Relaxed crystal structures

Ca2InN (P63/mmc), relaxed in r2SCAN:
{"group": "P6_3/mmc", "cell": {"a": 3.525, "c": 17.102}, "sites": [["Ca", "4f", "1/3", "2/3", 0.5734], ["In", "2c", "1/3", "2/3", 0.25], ["N", "2a", 0, 0, 0]]}

Mg2InF (P63/mmc), no spin, relaxed in r2SCAN:
{"group": "P6_3/mmc", "cell": {"a": 3.341, "c": 14.958}, "sites": [["Mg", "4f", "1/3", "2/3", 0.5982], ["In", "2c", "1/3", "2/3", 0.25], ["F", "2a", 0, 0, 0]]}
